Relaxed surfaces of ZrHf2Ge3TeSb2 (Pnma)

Miller indices refer to the conventional cell with roughly a = 7.2 Å, b = 11.6 Å, c = 9.2 Å. A slab's termination, or an adsorbate's site, needn't be the most stable one. Unless it was free, the lattice is the bulk crystal's, which may come from another functional.

A (101) slab (24 Ge, 16 Hf, 16 Sb, 8 Te and 8 Zr atoms), relaxed in r2SCAN+rVV10:
72
Lattice="11.4935 0 0 0 11.7215 0 0 0 25.6574" pbc="T T F"
Te 8.62 4.175 7.321
Sb 0.959 4.051 7.384
Sb 4.787 4.051 7.384
Zr 2.873 1.966 7.922
Hf 6.729 2.122 7.995
Hf 10.511 2.122 7.995
Te 2.873 10.67 8.387
Sb 6.711 10.868 8.407
Sb 10.529 10.868 8.407
Ge 0.949 7.405 9.074
Ge 4.798 7.405 9.074
Ge 8.62 7.401 9.143
Zr 2.873 5.23 9.333
Hf 6.671 5.236 9.419
Hf 10.57 5.236 9.419
Ge 8.62 0.843 9.625
Ge 0.894 0.887 9.635
Ge 4.853 0.887 9.635
Ge 2.873 2.494 10.532
Hf 0.946 9.852 10.496
Hf 4.8 9.852 10.496
Ge 6.64 2.492 10.568
Ge 10.6 2.492 10.568
Zr 8.62 9.862 10.574
Ge 6.651 7.704 10.745
Ge 10.589 7.704 10.745
Ge 2.873 7.693 10.764
Sb 0.955 4.504 11.494
Sb 4.791 4.504 11.494
Te 8.62 4.557 11.534
Hf 0.96 1.509 12.409
Hf 4.787 1.509 12.409
Zr 8.62 1.565 12.403
Te 2.873 11.034 12.472
Sb 6.688 11.053 12.541
Sb 10.552 11.053 12.541
Sb 0.942 8.233 13.116
Sb 4.805 8.233 13.116
Hf 6.707 6.056 13.248
Hf 10.534 6.056 13.248
Te 8.62 8.252 13.186
Zr 2.873 6 13.255
Te 2.873 3.008 14.123
Sb 6.702 3.061 14.163
Sb 10.538 3.061 14.163
Ge 0.905 11.582 14.912
Ge 4.842 11.582 14.912
Ge 8.62 11.593 14.893
Ge 0.894 5.073 15.089
Ge 4.853 5.073 15.089
Ge 8.62 5.071 15.125
Zr 2.873 9.424 15.083
Hf 6.693 9.434 15.161
Hf 10.547 9.434 15.161
Ge 2.873 6.721 16.032
Ge 6.641 6.678 16.022
Ge 10.599 6.678 16.022
Hf 0.924 2.328 16.239
Hf 4.823 2.328 16.239
Zr 8.62 2.335 16.324
Ge 2.873 0.164 16.515
Ge 6.695 0.159 16.584
Ge 10.545 0.159 16.584
Sb 0.964 8.418 17.251
Sb 4.782 8.418 17.251
Te 8.62 8.616 17.27
Hf 0.983 5.443 17.662
Hf 4.764 5.443 17.662
Zr 8.62 5.598 17.736
Te 2.873 3.39 18.336
Sb 6.706 3.514 18.273
Sb 10.534 3.514 18.273

A (230) slab (48 Ge, 32 Hf, 32 Sb, 16 Te and 16 Zr atoms), relaxed in r2SCAN+rVV10:
144
Lattice="9.4164 0 0 0 31.0956 0 0 0 23.9816" pbc="T T F"
Te 7.866 13.479 7.542
Te 6.259 29.026 7.542
Sb 7.883 3.012 7.619
Sb 6.241 18.559 7.619
Sb 6.375 8.165 7.672
Sb 7.75 23.713 7.672
Ge 4.393 2.883 7.845
Ge 0.315 18.431 7.845
Hf 6.199 0.801 7.904
Hf 6.214 11.085 7.906
Hf 7.925 16.349 7.904
Hf 7.911 26.632 7.906
Ge 9.07 0.441 8.042
Zr 8.176 5.928 7.964
Sb 3.231 10.575 7.993
Ge 5.054 15.989 8.042
Zr 5.948 21.476 7.964
Sb 1.477 26.123 7.993
Sb 3.248 0.266 8.088
Te 1.632 5.275 8.117
Ge 5.183 5.501 8.068
Ge 8.977 10.549 8.114
Sb 1.46 15.813 8.088
Te 3.076 20.823 8.117
Ge 8.942 21.049 8.068
Ge 5.148 26.097 8.114
Ge 0.483 8.234 8.192
Ge 4.135 13.224 8.226
Ge 4.225 23.782 8.192
Ge 0.573 28.772 8.226
Zr 1.298 12.834 8.697
Zr 3.41 28.382 8.697
Hf 1.497 2.445 8.801
Hf 3.392 7.628 8.753
Hf 3.211 17.992 8.801
Hf 1.316 23.176 8.753
Zr 6.285 3.712 10.128
Hf 6.26 14.133 10.053
Zr 7.839 19.26 10.128
Hf 7.865 29.681 10.053
Hf 7.894 8.876 10.172
Hf 6.23 24.424 10.172
Ge 0.311 0.633 10.498
Ge 0.305 11.021 10.53
Ge 4.397 16.181 10.498
Ge 4.403 26.569 10.53
Ge 4.47 5.866 10.553
Te 6.119 11.186 10.639
Ge 0.238 21.413 10.553
Te 8.006 26.734 10.639
Sb 6.101 0.778 10.678
Sb 8.079 5.918 10.72
Sb 8.023 16.326 10.678
Sb 6.046 21.466 10.72
Sb 1.385 8.184 10.784
Ge 5.193 8.255 10.793
Ge 8.971 13.483 10.84
Sb 3.323 23.731 10.784
Ge 8.931 23.803 10.793
Ge 5.153 29.031 10.84
Te 3.439 2.988 10.863
Ge 9.045 3.108 10.851
Sb 3.344 13.403 10.853
Te 1.269 18.536 10.863
Ge 5.08 18.655 10.851
Sb 1.364 28.951 10.853
Hf 3.252 0.047 11.134
Hf 1.546 5.21 11.148
Zr 3.27 10.412 11.135
Hf 1.457 15.595 11.134
Hf 3.162 20.758 11.148
Zr 1.439 25.96 11.135
Zr 7.978 1.34 12.847
Hf 6.254 6.543 12.834
Hf 7.96 11.705 12.848
Zr 6.147 16.888 12.847
Hf 7.871 22.09 12.834
Hf 6.165 27.253 12.848
Ge 4.336 8.645 13.131
Te 8.147 8.764 13.118
Ge 0.445 13.817 13.141
Sb 6.072 13.897 13.129
Ge 0.372 24.193 13.131
Te 5.977 24.312 13.118
Ge 4.263 29.365 13.141
Sb 8.052 29.445 13.129
Ge 0.485 3.497 13.189
Sb 6.094 3.569 13.198
Ge 4.223 19.045 13.189
Sb 8.031 19.117 13.198
Te 1.411 0.566 13.342
Sb 3.371 5.834 13.262
Sb 1.393 10.975 13.303
Te 3.298 16.114 13.342
Sb 1.338 21.382 13.262
Sb 3.315 26.522 13.303
Ge 9.178 5.887 13.429
Ge 4.946 21.435 13.429
Ge 5.013 0.732 13.451
Ge 5.019 11.119 13.484
Ge 9.111 16.279 13.451
Ge 9.106 26.667 13.484
Hf 3.186 2.877 13.81
Hf 1.522 18.424 13.81
Zr 1.577 8.04 13.854
Hf 3.157 13.167 13.929
Zr 3.131 23.588 13.854
Hf 1.551 28.715 13.929
Hf 8.1 4.124 15.228
Hf 6.205 9.308 15.18
Hf 6.025 19.672 15.228
Hf 7.92 24.856 15.18
Zr 8.118 14.466 15.284
Zr 6.006 30.014 15.284
Ge 5.191 3.518 15.79
Ge 5.281 14.076 15.755
Ge 8.934 19.066 15.79
Ge 8.843 29.624 15.755
Ge 4.269 1.203 15.868
Ge 0.475 6.251 15.914
Te 6.34 6.478 15.864
Ge 4.362 11.312 15.939
Sb 7.956 11.487 15.894
Ge 0.44 16.751 15.868
Ge 4.234 21.799 15.914
Te 7.784 22.025 15.864
Ge 0.346 26.859 15.939
Sb 6.168 27.035 15.894
Sb 7.939 1.177 15.989
Zr 3.468 5.824 16.018
Sb 6.185 16.725 15.989
Zr 1.24 21.372 16.018
Hf 1.506 0.668 16.075
Ge 9.101 8.869 16.136
Hf 1.491 10.952 16.077
Hf 3.203 16.216 16.075
Ge 5.023 24.417 16.136
Hf 3.217 26.499 16.077
Sb 1.667 3.587 16.309
Sb 3.042 19.135 16.309
Sb 3.175 8.741 16.363
Te 1.55 13.822 16.44
Sb 1.533 24.289 16.363
Te 3.158 29.369 16.44

A (011) slab (24 Ge, 16 Hf, 16 Sb, 8 Te and 8 Zr atoms), relaxed in r2SCAN+rVV10 with the first 24 atoms held:
72
Lattice="6.9804 0 0 0 14.8583 0 0 0 28.7426" pbc="T T F"
Sb 2.866 6.008 12.343
Sb 0.624 13.437 12.343
Zr 1.809 1.265 12.581
Zr 1.682 8.694 12.581
Ge 0.775 3.972 12.797
Ge 2.715 11.402 12.797
Ge 6.206 1.985 13.46
Ge 4.265 9.414 13.46
Hf 5.197 4.69 13.73
Hf 5.274 12.119 13.73
Sb 6.357 7.331 13.959
Sb 4.114 14.76 13.959
Te 2.937 3.069 14.784
Te 0.553 10.498 14.784
Hf 1.707 5.712 14.978
Hf 1.783 13.141 14.978
Ge 0.775 0.943 15.279
Ge 2.715 8.373 15.279
Ge 4.265 6.486 15.865
Ge 6.206 13.915 15.865
Hf 5.197 1.717 16.166
Hf 5.274 9.146 16.166
Te 6.427 4.36 16.36
Te 4.043 11.789 16.36
Te 0.441 4.456 7.415
Te 3.049 11.885 7.415
Ge 2.606 2.3 7.941
Ge 0.885 9.729 7.941
Hf 1.532 7.042 7.967
Hf 1.958 14.471 7.967
Ge 4.375 0.549 8.607
Ge 6.095 7.979 8.607
Te 3.989 5.794 8.709
Te 6.481 13.223 8.709
Hf 5.215 3.188 8.96
Hf 5.255 10.617 8.96
Sb 0.653 1.611 9.857
Sb 2.838 9.04 9.857
Hf 1.774 4.261 10.113
Hf 1.716 11.69 10.113
Ge 0.684 6.947 10.473
Ge 2.806 14.376 10.473
Ge 6.176 4.905 11.078
Ge 4.294 12.334 11.078
Zr 5.382 0.172 11.283
Zr 5.088 7.601 11.283
Sb 4.094 2.884 11.519
Sb 6.376 10.313 11.519
Sb 2.881 0.116 17.19
Sb 0.609 7.545 17.19
Hf 1.656 2.77 17.433
Hf 1.835 10.199 17.433
Ge 2.691 5.478 17.656
Ge 0.799 12.907 17.656
Ge 4.152 3.433 18.306
Ge 6.318 10.862 18.306
Zr 5.267 6.11 18.569
Zr 5.203 13.539 18.569
Sb 6.368 1.374 18.786
Sb 4.102 8.803 18.786
Zr 1.79 7.258 19.794
Zr 1.7 14.687 19.794
Sb 0.658 4.583 19.961
Sb 2.832 12.012 19.961
Ge 2.594 2.519 20.19
Ge 0.896 9.948 20.19
Ge 4.649 0.576 20.76
Hf 5.167 3.357 20.751
Ge 5.822 8.006 20.76
Hf 5.303 10.786 20.751
Sb 4.008 5.962 21.318
Sb 6.462 13.392 21.318

A (230) slab (48 Ge, 32 Hf, 32 Sb, 16 Te and 16 Zr atoms), relaxed in r2SCAN+rVV10:
144
Lattice="9.4164 0 0 0 31.0956 0 0 0 25.2329" pbc="T T F"
Sb 3.027 10.292 7.404
Sb 1.682 25.84 7.404
Te 1.907 5.081 7.478
Sb 1.998 15.43 7.481
Te 2.802 20.629 7.478
Sb 2.711 30.978 7.481
Ge 9.204 0.257 7.576
Ge 4.92 15.804 7.576
Ge 4.985 5.498 7.657
Ge 9.14 21.046 7.657
Ge 0.52 9.589 7.999
Ge 4.188 25.136 7.999
Hf 1.508 2.293 8.276
Hf 3.224 7.506 8.289
Zr 1.664 12.716 8.335
Hf 3.2 17.841 8.276
Hf 1.484 23.054 8.289
Zr 3.044 28.264 8.335
Zr 6.248 3.777 9.554
Te 6.062 11.245 9.574
Hf 6.211 14.182 9.556
Zr 7.877 19.324 9.554
Te 8.062 26.793 9.574
Hf 7.913 29.73 9.556
Sb 6.033 0.813 9.734
Sb 8.053 6.044 9.687
Hf 7.826 8.96 9.657
Sb 8.092 16.36 9.734
Sb 6.071 21.592 9.687
Hf 6.299 24.508 9.657
Ge 0.311 0.66 10.015
Ge 8.967 13.553 9.96
Ge 4.397 16.208 10.015
Ge 5.157 29.101 9.96
Ge 8.998 3.141 10.069
Ge 4.415 5.889 10.106
Ge 5.156 8.276 10.053
Ge 0.328 11.11 10.101
Ge 5.126 18.689 10.069
Ge 0.293 21.437 10.106
Ge 8.969 23.823 10.053
Ge 4.38 26.658 10.101
Te 3.435 2.978 10.257
Sb 1.339 8.11 10.292
Sb 3.474 13.394 10.341
Te 1.273 18.526 10.257
Sb 3.369 23.658 10.292
Sb 1.234 28.942 10.341
Hf 3.173 0.033 10.549
Hf 1.535 15.58 10.549
Hf 1.529 5.202 10.569
Zr 3.233 10.401 10.583
Hf 3.179 20.75 10.569
Zr 1.476 25.949 10.583
Zr 7.885 1.362 12.04
Hf 7.828 11.75 11.999
Zr 6.239 16.91 12.04
Hf 6.297 27.298 11.999
Hf 6.279 6.546 12.051
Hf 7.846 22.094 12.051
Te 8.058 8.827 12.447
Ge 0.346 13.816 12.416
Te 6.066 24.375 12.447
Ge 4.362 29.363 12.416
Ge 0.385 3.516 12.548
Sb 6.072 3.616 12.464
Ge 4.336 8.661 12.539
Sb 6.058 13.958 12.477
Ge 4.323 19.063 12.548
Sb 8.053 19.164 12.464
Ge 0.372 24.208 12.539
Sb 8.066 29.506 12.477
Ge 5.08 0.741 12.694
Ge 9.031 5.886 12.685
Ge 9.044 16.289 12.694
Ge 5.093 21.434 12.685
Te 1.358 0.575 12.786
Sb 3.345 5.786 12.769
Sb 1.35 10.991 12.756
Ge 5.054 11.134 12.817
Te 3.35 16.123 12.786
Sb 1.364 21.334 12.769
Sb 3.358 26.539 12.756
Ge 9.07 26.682 12.817
Hf 3.137 2.856 13.182
Zr 1.531 8.04 13.193
Hf 3.12 13.2 13.234
Hf 1.571 18.404 13.182
Zr 3.177 23.588 13.193
Hf 1.588 28.747 13.234
Zr 7.941 14.548 14.65
Zr 6.184 30.096 14.65
Hf 7.887 4.2 14.664
Hf 6.243 9.369 14.684
Hf 6.237 19.747 14.664
Hf 7.882 24.917 14.684
Sb 8.077 1.292 14.941
Sb 8.182 11.556 14.892
Sb 6.047 16.839 14.941
Sb 5.942 27.104 14.892
Te 5.981 6.424 14.976
Te 8.143 21.971 14.976
Ge 5.001 3.512 15.126
Ge 5.037 13.84 15.132
Ge 9.123 19.06 15.126
Ge 9.088 29.388 15.132
Ge 4.261 1.126 15.18
Ge 0.418 6.261 15.163
Ge 9.105 8.742 15.218
Ge 0.448 16.674 15.18
Ge 4.29 21.809 15.163
Ge 5.019 24.289 15.218
Ge 4.259 11.396 15.272
Ge 0.449 26.944 15.272
Sb 1.363 3.358 15.546
Sb 3.383 8.589 15.499
Sb 3.345 18.906 15.546
Sb 1.325 24.137 15.499
Hf 1.591 0.442 15.576
Hf 3.118 15.99 15.576
Zr 3.169 5.625 15.679
Hf 1.503 10.767 15.677
Te 1.354 13.705 15.659
Zr 1.539 21.173 15.679
Hf 3.205 26.315 15.677
Te 3.354 29.253 15.659
Hf 6.192 1.896 16.943
Zr 6.372 12.234 16.898
Hf 7.932 17.444 16.943
Zr 7.753 27.782 16.898
Hf 7.908 7.109 16.957
Hf 6.216 22.657 16.957
Ge 5.228 15.361 17.234
Ge 8.896 30.909 17.234
Ge 4.431 3.904 17.576
Ge 0.277 19.452 17.576
Ge 0.212 9.145 17.657
Ge 4.496 24.693 17.657
Te 7.51 4.321 17.755
Sb 6.706 9.52 17.752
Sb 7.735 14.658 17.829
Te 6.615 19.869 17.755
Sb 7.419 25.067 17.752
Sb 6.39 30.205 17.829

A (120) slab (36 Ge, 24 Hf, 24 Sb, 12 Te and 12 Zr atoms), relaxed in r2SCAN+rVV10:
108
Lattice="9.4164 0 0 0 18.0833 0 0 0 28.4903" pbc="T T F"
Ge 9.053 14.471 7.467
Sb 7.782 17.059 7.501
Te 1.715 1.274 8.031
Zr 8.241 1.909 8.046
Sb 6.417 4.211 8.116
Ge 5.264 1.734 8.247
Hf 1.073 16.615 8.445
Ge 0.471 4.194 8.632
Hf 6.282 7.118 8.684
Te 7.923 9.537 8.674
Sb 3.285 6.558 8.765
Ge 8.998 6.493 8.919
Hf 3.357 3.573 9.131
Hf 7.905 12.441 9.198
Ge 4.176 9.166 9.321
Ge 5.039 11.869 9.504
Sb 1.364 11.689 9.625
Zr 1.347 8.642 9.723
Sb 6.045 14.529 9.787
Ge 0.299 14.416 9.904
Zr 6.199 17.606 9.91
Te 3.326 16.67 10.338
Ge 8.927 16.867 10.55
Hf 3.152 13.708 10.579
Ge 4.389 1.573 10.722
Hf 7.875 4.602 10.716
Sb 8.072 1.583 10.777
Hf 1.536 0.786 11.19
Sb 1.346 3.778 11.207
Ge 5.145 3.895 11.215
Hf 6.284 9.765 11.274
Ge 0.328 6.645 11.373
Te 6.065 6.791 11.392
Zr 3.22 5.949 11.936
Sb 3.353 8.931 11.926
Ge 8.987 9.059 11.883
Ge 4.395 11.722 11.99
Sb 8.069 11.894 12.023
Zr 7.874 14.865 12.143
Hf 1.512 11.055 12.635
Ge 5.108 14.167 12.558
Te 1.323 13.996 12.768
Sb 6.009 17.025 12.81
Hf 6.235 1.93 12.89
Ge 0.386 16.92 12.938
Sb 3.372 1.082 13.437
Ge 9.08 1.174 13.431
Hf 3.168 16.169 13.439
Ge 4.339 3.949 13.632
Te 8.084 4.096 13.605
Hf 7.906 7.05 13.609
Zr 1.514 3.225 14.214
Sb 1.337 6.216 14.235
Ge 0.37 9.034 14.24
Ge 5.078 6.355 14.25
Sb 6.045 9.173 14.256
Zr 6.222 12.164 14.277
Hf 3.198 8.339 14.881
Te 3.375 11.292 14.885
Ge 9.047 11.439 14.858
Ge 4.372 14.214 15.06
Sb 8.08 14.307 15.053
Hf 7.876 17.303 15.051
Hf 1.527 13.459 15.601
Ge 5.095 16.552 15.553
Te 6.031 1.393 15.722
Sb 1.301 16.447 15.68
Ge 0.4 1.222 15.932
Hf 6.221 4.333 15.855
Zr 3.166 0.523 16.348
Sb 3.361 3.494 16.467
Ge 9.103 3.666 16.501
Ge 4.279 6.329 16.607
Sb 8.061 6.458 16.565
Zr 7.928 9.439 16.555
Te 1.357 8.597 17.098
Ge 5.036 8.744 17.118
Hf 1.576 5.623 17.217
Ge 0.437 11.493 17.275
Sb 6.054 11.611 17.283
Hf 6.244 14.603 17.3
Sb 3.364 13.805 17.714
Hf 3.167 10.787 17.774
Ge 9.097 13.816 17.768
Hf 7.86 1.681 17.912
Ge 4.219 16.605 17.941
Te 8.034 16.802 18.153
Ge 5.007 0.973 18.587
Zr 1.491 15.866 18.581
Sb 1.337 0.86 18.703
Zr 6.056 6.746 18.768
Sb 6.072 3.7 18.865
Ge 0.33 3.519 18.987
Ge 8.884 6.223 19.169
Hf 3.197 2.948 19.292
Hf 8.065 11.815 19.359
Ge 4.29 8.896 19.572
Sb 7.993 8.831 19.725
Te 3.215 5.852 19.816
Hf 1.574 8.271 19.806
Ge 5.179 11.195 19.858
Hf 5.782 16.857 20.046
Ge 0.555 13.655 20.244
Sb 1.709 11.178 20.375
Zr 3.532 13.48 20.444
Te 6.423 14.115 20.459
Ge 4.345 0.918 21.023
Sb 3.074 16.413 20.989

A (221) slab (48 Ge, 32 Hf, 32 Sb, 16 Te and 16 Zr atoms), relaxed in r2SCAN+rVV10:
144
Lattice="13.4472 0 0 -3.6235 19.7552 0 0 0 26.4699" pbc="T T F"
Te 9.416 16.959 7.405
Sb -1.487 12.394 7.73
Te 11.221 5.262 7.763
Ge 4.81 18.991 7.792
Hf 0.14 6.804 7.893
Ge 1.982 4.665 7.982
Hf -1.934 15.308 8.236
Ge 6.937 14.199 8.266
Zr 11.892 2.346 8.39
Sb 5.968 6.728 8.381
Ge 9.514 13.364 8.457
Sb 0.635 0.546 8.578
Ge 1.251 9.206 8.581
Hf 6.816 17.147 8.611
Ge 2.251 18.121 8.7
Sb 9.079 2.422 8.761
Zr 10.067 10.546 8.784
Ge -1.167 8.818 8.945
Sb 4.444 15.57 8.864
Hf 8.485 5.434 9.013
Ge 6.37 3.659 9.224
Sb 7.1 10.585 9.173
Hf 5.032 12.487 9.206
Sb -0.529 17.569 9.186
Zr 3.307 7.43 9.432
Ge 4.011 4.68 9.539
Te 2.168 12.701 9.466
Hf 6.862 0.807 9.61
Ge 7.908 19.569 9.577
Zr 1.649 15.676 9.963
Hf 1.753 2.756 10.14
Te 9.413 7.937 10.129
Ge 5.356 18.857 10.244
Te 4.025 1.018 10.32
Sb 1.037 5.712 10.253
Hf -0.148 11.086 10.342
Ge -0.617 13.903 10.296
Hf 10.052 17.72 10.256
Ge 4.535 9.864 10.414
Ge 10.438 14.725 10.537
Hf 11.679 6.202 10.772
Zr 8.197 12.894 10.908
Sb 12.382 3.261 10.971
Ge 2.016 9.307 11.038
Te 7.745 15.927 10.971
Hf 6.608 8.048 11.11
Ge 9.588 4.294 11.243
Ge 7.089 5.043 11.289
Sb 2.678 18.129 11.377
Zr 10.082 1.467 11.48
Sb 10.497 11.166 11.486
Ge 1.233 0.355 11.59
Sb 5.423 13.441 11.816
Hf 4.924 16.395 11.797
Hf 4.973 3.307 11.872
Sb 4.394 6.354 11.899
Sb -0.682 8.602 12.069
Zr -0.205 18.333 12.133
Ge 8.669 19.463 12.058
Hf 3.147 11.682 12.177
Ge 2.724 14.554 12.282
Ge 0.224 15.329 12.298
Sb 7.214 1.523 12.442
Ge 7.721 10.466 12.435
Te 2.228 3.821 12.829
Zr 1.591 6.846 12.799
Hf -1.946 13.509 12.816
Sb -2.457 16.559 12.775
Ge 5.265 9.841 12.89
Hf 9.902 8.681 13.07
Ge 10.442 5.757 13.197
Te 0.352 11.745 13.183
Ge -0.618 5.021 13.273
Te 5.848 18.788 13.287
Hf -0.078 2.097 13.399
Ge 4.558 0.937 13.58
Te 7.596 6.958 13.641
Zr 8.233 3.933 13.671
Sb 8.658 13.975 13.695
Hf 8.146 17.025 13.654
Ge 2.103 0.312 14.035
Sb 2.609 9.255 14.028
Ge 5.976 15.205 14.172
Ge 3.476 15.98 14.188
Zr 6.405 12.201 14.337
Hf 3.054 18.852 14.293
Sb 10.505 2.177 14.401
Ge 10.978 11.071 14.412
Sb 5.43 4.424 14.571
Hf 4.85 7.471 14.598
Hf 1.276 14.138 14.673
Sb 0.777 17.092 14.654
Ge 8.591 10.424 14.88
Zr -0.258 9.311 14.99
Sb 9.151 19.367 14.984
Sb 3.522 12.405 15.093
Ge 2.735 5.735 15.181
Ge 0.236 6.484 15.227
Ge 7.807 1.472 15.432
Hf 3.216 2.73 15.359
Sb 10.889 7.517 15.499
Te -1.545 14.607 15.499
Zr -1.997 17.64 15.562
Hf 11.592 4.576 15.698
Ge 9.21 15.809 15.932
Ge 5.289 0.915 16.056
Te 5.799 9.76 16.15
Hf 6.348 19.448 16.128
Sb 8.787 5.066 16.217
Ge 0.844 11.676 16.226
Hf 9.595 12.814 16.214
Ge 6.817 16.63 16.174
Te 0.411 2.842 16.341
Hf 8.071 8.022 16.33
Zr 4.552 14.857 16.507
Ge 5.813 6.098 16.931
Hf 2.962 9.971 16.86
Ge -1.707 10.965 16.893
Zr 6.517 3.348 17.038
Te 4.032 17.833 17.004
Ge 3.453 7.119 17.246
Sb 2.724 0.193 17.297
Sb 6.729 12.965 17.284
Hf 1.168 18.047 17.264
Ge 10.991 1.961 17.525
Hf 1.339 5.345 17.457
Sb 1.756 14.963 17.606
Zr 13.204 0.232 17.686
Sb 0.744 8.357 17.709
Ge 3.95 12.412 17.77
Ge 8.572 1.572 17.889
Sb 9.188 10.233 17.892
Hf -0.616 13.387 17.859
Ge 10.134 17.17 18.013
Sb 3.855 4.051 18.089
Zr 11.379 8.432 18.08
Hf 8.134 15.225 18.234
Ge -0.737 16.334 18.204
Ge 7.842 6.114 18.488
Hf 9.683 3.975 18.577
Te 12.05 5.517 18.707
Ge 1.39 11.543 18.677
Sb 7.687 18.139 18.74
Te 10.231 13.574 19.065

A (103) slab (48 Ge, 32 Hf, 32 Sb, 16 Te and 16 Zr atoms), relaxed in r2SCAN+rVV10:
144
Lattice="11.4935 0 0 0 22.9609 0 0 0 25.0727" pbc="T T F"
Te 2.873 20.7 6.858
Sb 6.696 20.7 6.959
Sb 10.544 20.7 6.959
Ge 0.951 16.091 7.47
Ge 4.796 16.091 7.47
Ge 8.62 16.078 7.545
Te 8.62 12.394 7.566
Sb 0.93 12.261 7.682
Sb 4.817 12.261 7.682
Ge 8.62 4.352 7.858
Sb 0.937 7.845 7.857
Sb 4.81 7.845 7.857
Te 8.62 8.562 7.937
Hf 0.953 18.768 7.867
Hf 4.793 18.768 7.867
Zr 8.62 18.763 7.852
Zr 8.62 22.626 7.893
Hf 0.917 22.551 8.038
Hf 4.83 22.551 8.038
Te 2.873 1.661 8.115
Sb 6.644 1.838 8.162
Sb 10.597 1.838 8.162
Ge 2.873 5.904 8.234
Ge 6.581 5.889 8.298
Ge 10.659 5.889 8.298
Ge 0.901 4.193 8.362
Ge 4.846 4.193 8.362
Zr 2.873 14.19 8.778
Hf 6.679 14.231 8.846
Hf 10.561 14.231 8.846
Zr 2.873 10.524 8.942
Ge 2.873 17.029 8.892
Ge 6.663 17.022 8.897
Ge 10.578 17.022 8.897
Hf 6.767 10.584 8.962
Hf 10.473 10.584 8.962
Zr 8.62 2.331 10.334
Zr 8.62 6.184 10.258
Hf 1 2.247 10.412
Hf 4.747 2.247 10.412
Hf 0.978 6.139 10.467
Hf 4.769 6.139 10.467
Ge 8.62 22.348 10.527
Ge 0.987 22.305 10.614
Ge 4.76 22.305 10.614
Sb 0.939 18.757 10.729
Sb 4.808 18.757 10.729
Te 8.62 18.792 10.758
Te 2.873 8.296 10.977
Sb 6.686 8.364 10.965
Sb 10.554 8.364 10.965
Sb 0.957 14.665 11.006
Sb 4.79 14.665 11.006
Te 8.62 14.713 11.043
Ge 0.915 10.638 11.053
Ge 4.831 10.638 11.053
Ge 8.62 10.679 11.068
Ge 2.873 12.345 11.057
Ge 6.665 12.365 11.072
Ge 10.575 12.365 11.072
Te 2.873 4.234 11.628
Sb 6.693 4.293 11.566
Sb 10.548 4.293 11.566
Ge 6.668 0.537 11.724
Ge 10.572 0.537 11.724
Ge 2.873 0.558 11.855
Zr 2.873 16.82 11.877
Hf 6.686 16.831 11.89
Hf 10.555 16.831 11.89
Zr 2.873 20.662 11.938
Hf 6.698 20.708 11.932
Hf 10.543 20.708 11.932
Hf 0.951 8.619 13.14
Hf 4.796 8.619 13.14
Zr 8.62 8.665 13.135
Ge 8.62 5.808 13.218
Hf 0.939 12.497 13.183
Hf 4.808 12.497 13.183
Zr 8.62 12.507 13.196
Ge 0.921 5.829 13.348
Ge 4.825 5.829 13.348
Te 8.62 2.133 13.445
Sb 0.946 2.073 13.507
Sb 4.801 2.073 13.507
Te 2.873 14.615 14.029
Ge 0.919 16.962 14.001
Ge 4.828 16.962 14.001
Ge 8.62 16.982 14.016
Ge 2.873 18.648 14.004
Ge 6.662 18.689 14.019
Ge 10.578 18.689 14.019
Sb 6.704 14.663 14.066
Sb 10.536 14.663 14.066
Sb 0.94 20.963 14.108
Sb 4.807 20.963 14.108
Te 8.62 21.031 14.096
Te 2.873 10.535 14.315
Sb 6.686 10.57 14.344
Sb 10.555 10.57 14.344
Ge 2.873 6.98 14.545
Ge 6.733 7.023 14.458
Ge 10.507 7.023 14.458
Hf 6.724 0.227 14.606
Hf 10.516 0.227 14.606
Zr 2.873 4.036 14.738
Hf 6.746 4.119 14.661
Hf 10.494 4.119 14.661
Zr 2.873 0.182 14.815
Hf 1.02 18.744 16.11
Hf 4.727 18.744 16.11
Zr 8.62 18.803 16.13
Ge 0.916 12.305 16.176
Ge 4.831 12.305 16.176
Ge 8.62 12.298 16.18
Hf 0.932 15.096 16.226
Hf 4.815 15.096 16.226
Zr 8.62 15.137 16.295
Ge 6.648 2.173 16.711
Ge 10.593 2.173 16.711
Ge 0.835 0.477 16.774
Ge 4.912 0.477 16.774
Ge 8.62 0.463 16.839
Sb 0.897 4.528 16.911
Sb 4.85 4.528 16.911
Te 8.62 4.706 16.958
Hf 6.664 6.776 17.035
Hf 10.576 6.776 17.035
Te 2.873 20.766 17.135
Ge 2.873 2.015 17.215
Zr 2.873 6.701 17.18
Zr 2.873 10.564 17.221
Hf 6.7 10.559 17.206
Hf 10.54 10.559 17.206
Sb 6.684 21.483 17.215
Sb 10.557 21.483 17.215
Sb 6.677 17.066 17.391
Sb 10.563 17.066 17.391
Ge 2.873 13.249 17.527
Te 2.873 16.933 17.507
Ge 6.698 13.236 17.603
Ge 10.542 13.236 17.603
Sb 0.95 8.627 18.114
Sb 4.797 8.627 18.114
Te 8.62 8.627 18.215
